Relaxed crystal structures

FeVWO7 (R3), relaxed in r2SCAN+U:
{"group": "R3", "cell": {"a": 5.414, "c": 21.154}, "sites": [["W", "3a", 0, 0, 0.4947], ["Fe", "3a", 0, 0, 0.0824], ["V", "3a", 0, 0, -0.0852], ["O", "3a", 0, 0, -0.0045], ["O", "9b", 0.2581, 0.3502, 0.1169], ["O", "9b", -0.2288, -0.3376, -0.1117]]}

FeReSiO7 (R3), relaxed in r2SCAN+U:
{"group": "R3", "cell": {"a": 5.326, "c": 20.347}, "sites": [["Fe", "3a", 0, 0, 0.4811], ["Si", "3a", 0, 0, 0.0962], ["Re", "3a", 0, 0, -0.0766], ["O", "3a", 0, 0, 0.0103], ["O", "9b", 0.2612, 0.3142, 0.114], ["O", "9b", -0.2625, -0.3326, -0.1044]]}

FeVWO7 (P-1), relaxed in r2SCAN+U:
{"group": "P-1", "cell": {"a": 10.691, "b": 5.352, "c": 7.753, "alpha": 89.95, "beta": 110.13, "gamma": 59.97}, "sites": [["Fe", "2i", 0.2613, -0.0109, -0.0061], ["V", "2i", 0.337, 0.4097, 0.7611], ["W", "2i", 0.166, 0.5811, 0.2461], ["O", "2i", 0.251, 0.4933, 0.5024], ["O", "2i", 0.2343, 0.3153, 0.8374], ["O", "2i", 0.3277, 0.7099, 0.8349], ["O", "2i", 0.5247, 0.1294, 0.8375], ["O", "2i", 0.2718, 0.6826, 0.164], ["O", "2i", 0.1752, 0.2696, 0.1614], ["O", "2i", 0.9681, 0.876, 0.1627]]}

FeCrVO7 (P63), relaxed in r2SCAN+U:
{"group": "P6_3", "cell": {"a": 5.211, "c": 13.842}, "sites": [["Fe", "2a", 0, 0, 0], ["V", "2b", "1/3", "2/3", 0.8845], ["Cr", "2b", "1/3", "2/3", 0.6309], ["O", "2b", "1/3", "2/3", 0.7535], ["O", "6c", 0.0624, 0.3391, 0.9249], ["O", "6c", 0.9197, 0.6561, 0.0926]]}

FeCrVO7 (R3), relaxed in PBE+U:
{"group": "R3", "cell": {"a": 5.389, "c": 20.945}, "sites": [["Fe", "3a", 0, 0, 0.5], ["V", "3a", 0, 0, 0.09], ["Cr", "3a", 0, 0, -0.079], ["O", "3a", 0, 0, 0.0029], ["O", "9b", 0.2463, 0.328, 0.1168], ["O", "9b", -0.228, -0.3221, -0.1045]]}
